Relaxed crystal structures

PbCl2 (Pca21), relaxed in r2SCAN+rVV10:
{"group": "Pca2_1", "cell": {"a": 7.28, "b": 6.839, "c": 6.843}, "sites": [["Pb", "4a", 0.0468, 0.2742, 0.25], ["Cl", "4a", 0.3932, 0.0983, 0.1341], ["Cl", "4a", 0.2522, 0.5616, -0.0199]]}

Pb2AlCl7 (Pmn21), relaxed in r2SCAN+rVV10:
{"group": "Pmn2_1", "cell": {"a": 11.317, "b": 8.842, "c": 5.693}, "sites": [["Pb", "4b", 0.21, 0.1846, 0], ["Al", "2a", 0, 0.5409, 0.5388], ["Cl", "4b", 0.2862, 0.8885, -0.0092], ["Cl", "2a", 0, 0.0454, 0.9455], ["Cl", "4b", 0.1565, 0.5148, 0.7479], ["Cl", "2a", 0, 0.3768, 0.2615], ["Cl", "2a", 0, 0.7653, 0.3953]]}

Pb2YCl7 (Cmc21), relaxed in r2SCAN+rVV10:
{"group": "Cmc2_1", "cell": {"a": 10.038, "b": 16.891, "c": 6.041}, "sites": [["Y", "4a", 0, 0.1866, 0.31], ["Pb", "8b", 0.2927, 0.9043, 0.2975], ["Cl", "4a", 0, 0.8711, 0.2244], ["Cl", "8b", 0.1824, 0.0723, 0.2635], ["Cl", "4a", 0, 0.4596, 0.0208], ["Cl", "8b", 0.1746, 0.2622, 0.057], ["Cl", "4a", 0, 0.6766, 0.0349]]}

Pb2AlCl7 (P31m), relaxed in r2SCAN+rVV10:
{"group": "P31m", "cell": {"a": 7.613, "c": 5.951}, "sites": [["Pb", "2b", "1/3", "2/3", 0], ["Al", "1a", 0, 0, 0.39], ["Cl", "3c", 0.5333, 0, 0.7375], ["Cl", "3c", 0.2642, 0, 0.2535], ["Cl", "1a", 0, 0, 0.7411]]}

Pb2GaCl7 (Pmn21), relaxed in r2SCAN+rVV10:
{"group": "Pmn2_1", "cell": {"a": 11.325, "b": 8.868, "c": 5.687}, "sites": [["Pb", "4b", 0.2106, 0.1847, 0], ["Ga", "2a", 0, 0.5413, 0.5404], ["Cl", "4b", 0.2857, 0.8889, 0.9911], ["Cl", "2a", 0, 0.047, 0.9454], ["Cl", "4b", 0.1589, 0.5166, 0.7545], ["Cl", "2a", 0, 0.3726, 0.2613], ["Cl", "2a", 0, 0.768, 0.3904]]}

Pb2GaCl7 (P21/m), relaxed in r2SCAN+rVV10:
{"group": "P2_1/m", "cell": {"a": 5.683, "b": 11.15, "c": 9.279, "beta": 75.89}, "sites": [["Pb", "4f", 0.6592, 0.0438, 0.1805], ["Ga", "2e", 0.5403, 0.25, 0.5542], ["Cl", "4f", 0.7949, 0.9522, 0.8939], ["Cl", "2e", 0.743, 0.25, 0.0244], ["Cl", "4f", 0.76, 0.088, 0.5265], ["Cl", "2e", 0.3438, 0.25, 0.3769], ["Cl", "2e", 0.2821, 0.25, 0.7698]]}

Pb2GaCl7 (Cmc21), relaxed in r2SCAN+rVV10:
{"group": "Cmc2_1", "cell": {"a": 11.051, "b": 17.781, "c": 5.713}, "sites": [["Ga", "4a", 0, 0.245, 0.843], ["Pb", "8b", 0.2793, 0.9088, 0.2758], ["Cl", "4a", 0, 0.8679, 0.1826], ["Cl", "8b", 0.2206, 0.059, 0.2912], ["Cl", "4a", 0, 0.4449, 0.0941], ["Cl", "8b", 0.1633, 0.2492, 0.0566], ["Cl", "4a", 0, 0.6699, 0.0698]]}
